Computed properties of Sr4ReSnO8 (P4/mmm)

Sr4ReSnO8 was derived from Sr4MnSnO8 (P4/mmm; itself a constructed crystal) by replacing Mn by Re.

Method
VASP relaxed the cell in r2SCAN, with PBE PAW potentials (O, Sr_sv, Sn_d, Re), a 520 eV cutoff, Gaussian smearing of 0.1 eV. A copy was also relaxed with the machine-learned potential MACE-MPA-0.

Computing times, on virtual CPUs of a shared Intel Xeon server
Method | k-points | One run
r2SCAN (VASP) | 9×9×3 | not given
r2SCAN (GPAW) | 9×9×3 | 8.8 min on 8 CPUs
mBEEF (VASP) | 9×9×3 | not given
r2SCAN+rVV10 (VASP) | 9×9×3 | not given
MACE-MPA-0 | n/a | under 1 s on 1 CPU
One run is the wall time to compute the 14-atom cell from scratch, at fixed geometry with those k-points, plus any analysis of its bands, orbitals and charges, which differs between methods.

The density of states is a broadened average over interpolated bands, and can be 20% or more from the value at the Fermi level itself.

Structure
data_Sr4ReSnO8
_symmetry_space_group_name_H-M 'P4/mmm'
_symmetry_Int_Tables_number 123
_cell_length_a 3.964
_cell_length_b 3.964
_cell_length_c 12.826
_cell_angle_alpha 90
_cell_angle_beta 90
_cell_angle_gamma 90
loop_
_atom_site_label
_atom_site_fract_x
_atom_site_fract_y
_atom_site_fract_z
O1 0 0.5 0.5
O2 0 0.5 0
O3 0 0 0.1631
O4 0.5 0.5 0.3366
Re1 0 0 0
Sr1 0 0 0.3516
Sr2 0.5 0.5 0.1474
Sn1 0.5 0.5 0.5

Stability
At 0 K, MACE-MPA-0 finds it unstable, with imaginary vibration in a supercell of 56 atoms (down to 146i cm⁻¹).

Properties
Method | Formation energy (eV/atom) | Volume per atom (Å³) | Bulk modulus (GPa) | Density of states within 0.4 eV of E_F (states/eV per atom)
r2SCAN | −2.563 | 14.40 | n/a | 0.18
MACE-MPA-0 | n/a | 14.73 | 126 | n/a

It has no band gap in r2SCAN, and the states at the Fermi level are mainly Re d.